Relaxed structures from a DFT study of MoO(OH)Cl2 adsorbed on Mo(111)

They can include metastable forms and reference structures, such as a clean host or a free molecule. Learned potentials proposed many of the starting structures, and made any amorphous part.

A slab (Cl2HMo85O2), relaxed in rev-vdW-DF2 with the first 42 atoms held:
90
Lattice="11.7814 0 0 -5.8907 10.203 0 0 0 25" pbc="T T F"
Mo 9.257 0.486 6
Mo 1.683 1.943 6
Mo 5.891 3.401 6
Mo -1.683 4.859 6
Mo 2.525 6.316 6
Mo 6.732 7.774 6
Mo -0.841 9.231 6
Mo 6.732 0.972 6.909
Mo -0.841 2.429 6.909
Mo 3.366 3.887 6.909
Mo 7.574 5.344 6.909
Mo 0 6.802 6.909
Mo 4.208 8.26 6.909
Mo -3.366 9.717 6.909
Mo 0 0 7.818
Mo 4.208 1.458 7.818
Mo 8.415 2.915 7.818
Mo 0.842 4.373 7.818
Mo 5.049 5.83 7.818
Mo -2.525 7.288 7.818
Mo 1.683 8.745 7.818
Mo 9.257 0.486 8.727
Mo 1.683 1.943 8.727
Mo 5.891 3.401 8.727
Mo -1.683 4.859 8.727
Mo 2.525 6.316 8.727
Mo 6.732 7.774 8.727
Mo -0.841 9.231 8.727
Mo 6.732 0.972 9.636
Mo -0.841 2.429 9.636
Mo 3.366 3.887 9.636
Mo 7.574 5.344 9.636
Mo 0 6.802 9.636
Mo 4.208 8.26 9.636
Mo -3.366 9.717 9.636
Mo 0 0 10.545
Mo 4.208 1.458 10.545
Mo 8.415 2.915 10.545
Mo 0.842 4.373 10.545
Mo 5.049 5.83 10.545
Mo -2.525 7.288 10.545
Mo 1.683 8.745 10.545
Mo -1.681 4.853 11.448
Mo 9.256 0.488 11.467
Mo 1.674 1.947 11.467
Mo 5.896 3.403 11.472
Mo 2.524 6.312 11.472
Mo 6.728 7.777 11.465
Mo -0.834 9.231 11.463
Mo 6.731 0.967 12.392
Mo -0.852 2.43 12.379
Mo 3.365 3.881 12.385
Mo 7.577 5.356 12.395
Mo -0.014 6.799 12.377
Mo 4.209 8.25 12.384
Mo -3.371 9.719 12.375
Mo 11.762 0.013 13.308
Mo 4.204 1.453 13.293
Mo 8.413 2.926 13.306
Mo 0.813 4.376 13.316
Mo 5.078 5.828 13.309
Mo -2.53 7.295 13.271
Mo 1.675 8.722 13.298
Mo 9.24 0.459 14.247
Mo 1.677 1.952 14.229
Mo -1.684 4.887 14.225
Mo 2.51 6.277 14.234
Mo 5.906 3.4 14.252
Mo 6.778 7.769 14.279
Mo -0.866 9.205 14.254
Mo 6.716 0.934 15.011
Mo 3.362 3.875 15.012
Mo 4.204 8.239 15.008
Mo -3.39 9.758 15.014
Mo -0.859 2.406 15.098
Mo 7.574 5.365 15.144
Mo -0.007 6.825 15.095
Mo 4.194 1.466 15.741
Mo 8.349 2.852 15.808
Mo 4.998 5.85 15.761
Mo 1.721 8.758 15.764
Mo 5.869 10.148 15.774
Mo 0.881 4.32 15.87
Mo -2.606 7.476 15.896
Mo -1.702 5.007 16.763
O 8.154 4.455 17
Cl 0.437 6.15 17.538
Cl -0.401 2.859 17.599
O -2.489 6.714 17.806
H -3.342 6.489 18.228

A slab (Cl2HMo85O2), relaxed in rev-vdW-DF2 with the first 42 atoms held:
90
Lattice="11.7814 0 0 -5.8907 10.203 0 0 0 25" pbc="T T F"
Mo 9.257 0.486 6
Mo 1.683 1.943 6
Mo 5.891 3.401 6
Mo -1.683 4.859 6
Mo 2.525 6.316 6
Mo 6.732 7.774 6
Mo -0.841 9.231 6
Mo 6.732 0.972 6.909
Mo -0.841 2.429 6.909
Mo 3.366 3.887 6.909
Mo 7.574 5.344 6.909
Mo 0 6.802 6.909
Mo 4.208 8.26 6.909
Mo -3.366 9.717 6.909
Mo 0 0 7.818
Mo 4.208 1.458 7.818
Mo 8.415 2.915 7.818
Mo 0.842 4.373 7.818
Mo 5.049 5.83 7.818
Mo -2.525 7.288 7.818
Mo 1.683 8.745 7.818
Mo 9.257 0.486 8.727
Mo 1.683 1.943 8.727
Mo 5.891 3.401 8.727
Mo -1.683 4.859 8.727
Mo 2.525 6.316 8.727
Mo 6.732 7.774 8.727
Mo -0.841 9.231 8.727
Mo 6.732 0.972 9.636
Mo -0.841 2.429 9.636
Mo 3.366 3.887 9.636
Mo 7.574 5.344 9.636
Mo 0 6.802 9.636
Mo 4.208 8.26 9.636
Mo -3.366 9.717 9.636
Mo 0 0 10.545
Mo 4.208 1.458 10.545
Mo 8.415 2.915 10.545
Mo 0.842 4.373 10.545
Mo 5.049 5.83 10.545
Mo -2.525 7.288 10.545
Mo 1.683 8.745 10.545
Mo -1.687 4.856 11.449
Mo 9.256 0.493 11.473
Mo 1.683 1.943 11.468
Mo 5.895 3.404 11.466
Mo 2.522 6.316 11.465
Mo 6.738 7.775 11.463
Mo -0.843 9.223 11.475
Mo 6.72 0.971 12.39
Mo -0.828 2.429 12.396
Mo 3.373 3.887 12.384
Mo 7.583 5.335 12.374
Mo 0.005 6.79 12.398
Mo 4.195 8.252 12.372
Mo -3.369 9.718 12.382
Mo 11.762 0.009 13.294
Mo 4.193 1.46 13.294
Mo 8.425 2.921 13.302
Mo 0.84 4.368 13.274
Mo 5.066 5.834 13.296
Mo -2.519 7.264 13.322
Mo 1.664 8.729 13.301
Mo 9.233 0.499 14.238
Mo 5.855 3.413 14.249
Mo -1.662 4.854 14.229
Mo 6.718 7.791 14.177
Mo 1.655 1.979 14.28
Mo 2.484 6.28 14.265
Mo -0.862 9.206 14.259
Mo 6.692 0.958 15.005
Mo 3.415 3.899 15.031
Mo 4.192 8.25 14.991
Mo -3.394 9.71 15.002
Mo -0.824 2.366 15.142
Mo 7.561 5.332 15.101
Mo 0.024 6.842 15.136
Mo 4.196 1.446 15.738
Mo 8.358 2.869 15.797
Mo 5.05 5.911 15.803
Mo -2.636 7.319 15.837
Mo 1.724 8.763 15.762
Mo 5.893 10.13 15.764
Mo 1.013 4.342 15.884
Mo -1.502 4.75 16.722
O 9.996 2.814 16.987
O -1.054 6.776 17.175
Cl 7.048 6.175 17.437
H -0.672 7.075 18.02
Cl 0.534 4.405 18.264
